Relaxed structures: P63/mmc WS2(0001) on Pnma CaSc2O4(100)

4 cells of WS2(0001) on 1 of CaSc2O4(100), with [11-20] along [010]; the film is strained by +1.2% and −0.9% in the plane and +0.5% along its normal. The learned potential PET-MAD placed the film on the substrate, for up to three pairs of terminations. DFT then relaxed up to 6 Å on each side of the interface, with the rest of the substrate held and the rest of the film rigid, and the same atoms of each slab alone.

The strained slab of P63/mmc WS2(0001) alone (32 S and 16 W atoms), relaxed in r2SCAN+rVV10:
48
Lattice="3.1395 0 0 0 11.1033 0 0 0 35.84" pbc="T T F"
S 0.767 1.502 7.027
S 2.336 4.279 7.027
S 0.767 7.054 7.027
S 2.336 9.83 7.027
W 2.337 2.434 8.588
W 0.767 5.21 8.588
W 2.337 7.986 8.588
W 0.767 10.761 8.588
S 0.767 1.503 10.146
S 2.337 4.279 10.147
S 0.767 7.055 10.147
S 2.337 9.83 10.147
S 2.339 0.564 13.214
S 0.77 3.34 13.214
S 2.339 6.116 13.214
S 0.77 8.892 13.214
W 2.339 2.409 14.777
W 0.77 5.185 14.777
W 2.339 7.961 14.777
W 0.77 10.737 14.777
S 2.339 0.564 16.34
S 0.769 3.34 16.34
S 2.339 6.116 16.34
S 0.769 8.892 16.34
S 2.338 2.411 19.456
S 0.768 5.187 19.456
S 2.338 7.963 19.456
S 0.768 10.739 19.456
W 2.338 0.566 21.016
W 0.768 3.342 21.016
W 2.338 6.118 21.016
W 0.768 8.893 21.016
S 2.339 2.411 22.575
S 0.769 5.187 22.575
S 2.339 7.963 22.575
S 0.769 10.738 22.575
S 2.341 0.556 25.628
S 0.771 3.332 25.628
S 2.341 6.108 25.628
S 0.771 8.884 25.628
W 2.341 2.399 27.19
W 0.771 5.175 27.19
W 2.341 7.951 27.19
W 0.771 10.727 27.19
S 2.342 0.554 28.751
S 0.772 3.33 28.751
S 2.342 6.106 28.751
S 0.772 8.882 28.751
